Relaxed crystal structures

CeMgSn (Pnma), relaxed in r2SCAN:
{"group": "Pnma", "cell": {"a": 7.898, "b": 4.659, "c": 9.021}, "sites": [["Ce", "4c", 0.0172, 0.25, 0.1782], ["Mg", "4c", 0.1539, 0.25, 0.5658], ["Sn", "4c", 0.2776, 0.25, 0.8827]]}
